Relaxed structures from a DFT study of CH2CHC(O)CHCHCCH adsorbed on Mo(110)

They can include metastable forms and reference structures, such as a clean host or a free molecule. Learned potentials proposed many of the starting structures, and made any amorphous part.

A slab (C7H6Mo64O), relaxed in rev-vdW-DF2 with the first 32 atoms held:
78
Lattice="10.9074 0 0 -3.6358 10.2836 0 0 0 22.5" pbc="T T F"
Mo 0 0 6
Mo 2.727 0 6
Mo 5.454 0 6
Mo 8.181 0 6
Mo -0.909 2.571 6
Mo 1.818 2.571 6
Mo 4.545 2.571 6
Mo 7.272 2.571 6
Mo -1.818 5.142 6
Mo 0.909 5.142 6
Mo 3.636 5.142 6
Mo 6.363 5.142 6
Mo -2.727 7.713 6
Mo 0 7.713 6
Mo 2.727 7.713 6
Mo 5.454 7.713 6
Mo 0.909 1.285 8.226
Mo 3.636 1.285 8.226
Mo 6.363 1.285 8.226
Mo 9.089 1.285 8.226
Mo 0 3.856 8.226
Mo 2.727 3.856 8.226
Mo 5.454 3.856 8.226
Mo 8.181 3.856 8.226
Mo -0.909 6.427 8.226
Mo 1.818 6.427 8.226
Mo 4.545 6.427 8.226
Mo 7.272 6.427 8.226
Mo -1.818 8.998 8.226
Mo 0.909 8.998 8.226
Mo 3.636 8.998 8.226
Mo 6.363 8.998 8.226
Mo 2.734 0.008 10.449
Mo 9.982 2.549 10.409
Mo 1.8 2.565 10.45
Mo 7.248 2.554 10.445
Mo -2.717 7.731 10.413
Mo 4.522 2.576 10.465
Mo -1.817 5.145 10.48
Mo 0.918 5.138 10.523
Mo 3.632 5.138 10.509
Mo 6.361 5.137 10.479
Mo 0.025 7.713 10.468
Mo 2.735 7.716 10.457
Mo 5.472 7.706 10.478
Mo -3.633 10.279 10.451
Mo 1.819 10.28 10.468
Mo 4.546 10.271 10.457
Mo 9.091 1.236 12.566
Mo 0.917 1.272 12.583
Mo 3.645 1.333 12.597
Mo 6.366 1.286 12.592
Mo 8.2 3.772 12.597
Mo 4.522 6.47 12.627
Mo -0.929 6.587 12.628
Mo -1.81 9.027 12.581
Mo 0.951 9.031 12.578
Mo 3.637 8.989 12.614
Mo 6.374 9.012 12.611
Mo -0.034 3.768 12.68
Mo 2.745 3.849 12.717
Mo 5.533 3.892 12.715
Mo 1.817 6.393 12.749
Mo 7.348 6.485 12.683
C 7.034 4.851 14.135
C 5.801 5.596 14.178
O 0.124 6.206 14.383
C -1.428 4.341 14.632
C 2.395 4.78 14.724
C -0.073 4.876 14.667
C 8.306 5.285 14.654
C 1.103 4.099 14.864
H 2.413 5.839 15.053
H 9.346 3.419 15.213
H 3.26 4.27 15.175
H 5.488 6.005 15.156
H 1.033 3.138 15.375
H 8.34 6.119 15.373

A slab (C7H6Mo64O), relaxed in rev-vdW-DF2 with the first 32 atoms held:
78
Lattice="10.9074 0 0 -3.6358 10.2836 0 0 0 22.5" pbc="T T F"
Mo 0 0 6
Mo 2.727 0 6
Mo 5.454 0 6
Mo 8.181 0 6
Mo -0.909 2.571 6
Mo 1.818 2.571 6
Mo 4.545 2.571 6
Mo 7.272 2.571 6
Mo -1.818 5.142 6
Mo 0.909 5.142 6
Mo 3.636 5.142 6
Mo 6.363 5.142 6
Mo -2.727 7.713 6
Mo 0 7.713 6
Mo 2.727 7.713 6
Mo 5.454 7.713 6
Mo 0.909 1.285 8.226
Mo 3.636 1.285 8.226
Mo 6.363 1.285 8.226
Mo 9.089 1.285 8.226
Mo 0 3.856 8.226
Mo 2.727 3.856 8.226
Mo 5.454 3.856 8.226
Mo 8.181 3.856 8.226
Mo -0.909 6.427 8.226
Mo 1.818 6.427 8.226
Mo 4.545 6.427 8.226
Mo 7.272 6.427 8.226
Mo -1.818 8.998 8.226
Mo 0.909 8.998 8.226
Mo 3.636 8.998 8.226
Mo 6.363 8.998 8.226
Mo 1.798 2.577 10.443
Mo 7.267 2.59 10.439
Mo 9.979 2.571 10.44
Mo 5.473 7.713 10.442
Mo -0.91 10.263 10.445
Mo 4.559 10.267 10.444
Mo 4.526 2.578 10.482
Mo -1.817 5.145 10.452
Mo 0.921 5.136 10.489
Mo 3.654 5.132 10.515
Mo 6.353 5.159 10.461
Mo -2.724 7.71 10.472
Mo 0.011 7.703 10.45
Mo 2.731 7.697 10.501
Mo -3.629 10.282 10.452
Mo 1.811 10.279 10.476
Mo 0.892 1.239 12.56
Mo 6.507 1.198 12.598
Mo 9.101 1.285 12.6
Mo -0.058 3.899 12.638
Mo 8.202 3.86 12.582
Mo 7.253 6.424 12.585
Mo -0.854 6.482 12.591
Mo -1.811 9.008 12.588
Mo 3.738 8.97 12.605
Mo 6.36 8.989 12.609
Mo 3.516 1.358 12.661
Mo 5.5 3.783 12.739
Mo 4.593 6.415 12.678
Mo 1.788 6.538 12.664
Mo 0.978 9.099 12.681
Mo 2.548 3.787 12.781
C 4.993 0.562 14.124
C 5.017 2.008 14.095
O 3.227 5.894 14.294
C 1.149 3.957 14.712
C 3.557 4.628 14.748
C 5.527 3.056 14.951
C 2.541 3.698 15.045
C 4.966 4.364 14.969
H 0.797 4.969 14.969
H 5.024 0.061 15.105
H 0.479 3.175 15.098
H 5.545 5.166 15.437
H 2.834 2.778 15.55
H 6.452 2.872 15.506

A slab (C7H6Mo64O), relaxed in rev-vdW-DF2 with the first 32 atoms held:
78
Lattice="10.9074 0 0 -3.6358 10.2836 0 0 0 22.5" pbc="T T F"
Mo 0 0 6
Mo 2.727 0 6
Mo 5.454 0 6
Mo 8.181 0 6
Mo -0.909 2.571 6
Mo 1.818 2.571 6
Mo 4.545 2.571 6
Mo 7.272 2.571 6
Mo -1.818 5.142 6
Mo 0.909 5.142 6
Mo 3.636 5.142 6
Mo 6.363 5.142 6
Mo -2.727 7.713 6
Mo 0 7.713 6
Mo 2.727 7.713 6
Mo 5.454 7.713 6
Mo 0.909 1.285 8.226
Mo 3.636 1.285 8.226
Mo 6.363 1.285 8.226
Mo 9.089 1.285 8.226
Mo 0 3.856 8.226
Mo 2.727 3.856 8.226
Mo 5.454 3.856 8.226
Mo 8.181 3.856 8.226
Mo -0.909 6.427 8.226
Mo 1.818 6.427 8.226
Mo 4.545 6.427 8.226
Mo 7.272 6.427 8.226
Mo -1.818 8.998 8.226
Mo 0.909 8.998 8.226
Mo 3.636 8.998 8.226
Mo 6.363 8.998 8.226
Mo 4.518 2.557 10.429
Mo 0.935 5.157 10.421
Mo -2.72 7.722 10.448
Mo 4.536 10.269 10.437
Mo 10.895 0.005 10.481
Mo 1.792 2.583 10.472
Mo 7.252 2.564 10.47
Mo 9.977 2.583 10.479
Mo 3.649 5.126 10.491
Mo 6.377 5.142 10.498
Mo -1.805 5.157 10.46
Mo 0.005 7.714 10.465
Mo 2.739 7.709 10.453
Mo 5.465 7.698 10.485
Mo -0.914 10.278 10.463
Mo 1.818 10.275 10.455
Mo 3.608 1.236 12.561
Mo 6.361 1.263 12.573
Mo 2.726 3.912 12.646
Mo 1.854 6.432 12.586
Mo -0.902 6.466 12.562
Mo -1.835 8.999 12.607
Mo 0.927 8.985 12.597
Mo 3.666 9.027 12.603
Mo 6.394 9.024 12.591
Mo 0.926 1.267 12.656
Mo 9.1 1.28 12.661
Mo 5.366 3.696 12.729
Mo 0.043 3.902 12.654
Mo 8.139 3.856 12.696
Mo 7.296 6.429 12.676
Mo 4.526 6.511 12.658
C -0.31 2.173 14.198
C 9.567 3.154 14.186
O 5.878 6.129 14.362
C 3.983 3.835 14.698
C 6.304 4.886 14.744
C 7.761 4.762 14.798
C 8.385 3.457 14.92
H 3.468 4.783 14.939
C 5.416 3.819 14.989
H 8.319 5.669 15.069
H 0.085 1.861 15.181
H 3.479 2.972 15.154
H 7.874 2.646 15.453
H 5.832 2.94 15.482

A slab (C7H6Mo64O), relaxed in rev-vdW-DF2 with the first 32 atoms held:
78
Lattice="10.9074 0 0 -3.6358 10.2836 0 0 0 22.5" pbc="T T F"
Mo 0 0 6
Mo 2.727 0 6
Mo 5.454 0 6
Mo 8.181 0 6
Mo -0.909 2.571 6
Mo 1.818 2.571 6
Mo 4.545 2.571 6
Mo 7.272 2.571 6
Mo -1.818 5.142 6
Mo 0.909 5.142 6
Mo 3.636 5.142 6
Mo 6.363 5.142 6
Mo -2.727 7.713 6
Mo 0 7.713 6
Mo 2.727 7.713 6
Mo 5.454 7.713 6
Mo 0.909 1.285 8.226
Mo 3.636 1.285 8.226
Mo 6.363 1.285 8.226
Mo 9.089 1.285 8.226
Mo 0 3.856 8.226
Mo 2.727 3.856 8.226
Mo 5.454 3.856 8.226
Mo 8.181 3.856 8.226
Mo -0.909 6.427 8.226
Mo 1.818 6.427 8.226
Mo 4.545 6.427 8.226
Mo 7.272 6.427 8.226
Mo -1.818 8.998 8.226
Mo 0.909 8.998 8.226
Mo 3.636 8.998 8.226
Mo 6.363 8.998 8.226
Mo 5.473 0.022 10.44
Mo 4.541 2.576 10.449
Mo 9.997 2.556 10.443
Mo 6.359 5.144 10.448
Mo 9.086 5.109 10.444
Mo 1.803 2.583 10.488
Mo 7.27 2.575 10.467
Mo 0.91 5.144 10.47
Mo 3.639 5.148 10.462
Mo -2.716 7.71 10.467
Mo 0.012 7.704 10.476
Mo 2.73 7.736 10.474
Mo 5.457 7.716 10.461
Mo -3.625 10.281 10.457
Mo -0.898 10.28 10.464
Mo 4.552 10.279 10.477
Mo 0.99 1.25 12.608
Mo 3.699 1.26 12.61
Mo 6.353 1.265 12.587
Mo 9.114 1.262 12.579
Mo 5.444 3.859 12.617
Mo 8.141 3.897 12.597
Mo 4.58 6.432 12.602
Mo 7.248 6.433 12.598
Mo -0.954 6.48 12.636
Mo 0.917 9.017 12.643
Mo 3.649 8.997 12.606
Mo 6.374 8.999 12.61
Mo 2.84 3.767 12.656
Mo -0.078 3.897 12.722
Mo 1.886 6.372 12.733
Mo -1.847 9.044 12.665
C 0.498 7.257 14.146
O 1.37 3.099 14.244
C -0.581 8.173 14.202
C 9.473 3.283 14.52
H 8.413 3.555 14.772
C 0.873 4.273 14.767
H 9.686 2.266 14.899
C -0.526 4.36 14.923
C 1.85 5.339 14.952
C 1.529 6.721 14.993
H -0.95 8.472 15.198
H -0.944 5.291 15.312
H 2.8 5.02 15.396
H 2.182 7.403 15.547

A slab (C7H6Mo64O), relaxed in rev-vdW-DF2 with the first 32 atoms held:
78
Lattice="10.9074 0 0 -3.6358 10.2836 0 0 0 22.5" pbc="T T F"
Mo 0 0 6
Mo 2.727 0 6
Mo 5.454 0 6
Mo 8.181 0 6
Mo -0.909 2.571 6
Mo 1.818 2.571 6
Mo 4.545 2.571 6
Mo 7.272 2.571 6
Mo -1.818 5.142 6
Mo 0.909 5.142 6
Mo 3.636 5.142 6
Mo 6.363 5.142 6
Mo -2.727 7.713 6
Mo 0 7.713 6
Mo 2.727 7.713 6
Mo 5.454 7.713 6
Mo 0.909 1.285 8.226
Mo 3.636 1.285 8.226
Mo 6.363 1.285 8.226
Mo 9.089 1.285 8.226
Mo 0 3.856 8.226
Mo 2.727 3.856 8.226
Mo 5.454 3.856 8.226
Mo 8.181 3.856 8.226
Mo -0.909 6.427 8.226
Mo 1.818 6.427 8.226
Mo 4.545 6.427 8.226
Mo 7.272 6.427 8.226
Mo -1.818 8.998 8.226
Mo 0.909 8.998 8.226
Mo 3.636 8.998 8.226
Mo 6.363 8.998 8.226
Mo 7.296 2.601 10.405
Mo 3.648 5.161 10.438
Mo 7.252 10.261 10.425
Mo 8.171 0.001 10.469
Mo -0.893 2.562 10.483
Mo 1.835 2.562 10.481
Mo 4.554 2.594 10.463
Mo -1.806 5.149 10.468
Mo 0.921 5.136 10.484
Mo 6.365 5.147 10.476
Mo -0.007 7.696 10.454
Mo 2.716 7.726 10.492
Mo 5.439 7.716 10.464
Mo 8.176 7.705 10.473
Mo -0.922 10.267 10.464
Mo 1.796 10.256 10.459
Mo 9.142 1.233 12.597
Mo 6.467 1.386 12.572
Mo 8.197 3.829 12.621
Mo 5.417 3.89 12.606
Mo -0.913 6.415 12.614
Mo 1.788 6.404 12.591
Mo 4.515 6.403 12.608
Mo 7.254 6.442 12.595
Mo -1.799 8.962 12.569
Mo 6.327 9.014 12.604
Mo 0.897 1.241 12.671
Mo 3.691 1.292 12.691
Mo -0.026 3.86 12.672
Mo 2.715 3.868 12.669
Mo 0.921 9.011 12.682
Mo 3.659 8.955 12.706
C 2.277 2.008 14.198
C 1.233 2.975 14.212
C 6.58 2.763 14.444
O 2.318 9.311 14.429
C 5.593 0.341 14.652
C 4.153 0.491 14.791
C 6.662 1.305 14.751
H 7.514 3.272 14.794
C 3.486 1.771 14.915
H 5.717 3.341 14.853
H -0.022 9.853 15.054
H 7.599 0.915 15.164
H 0.849 3.293 15.196
H 3.956 2.6 15.454
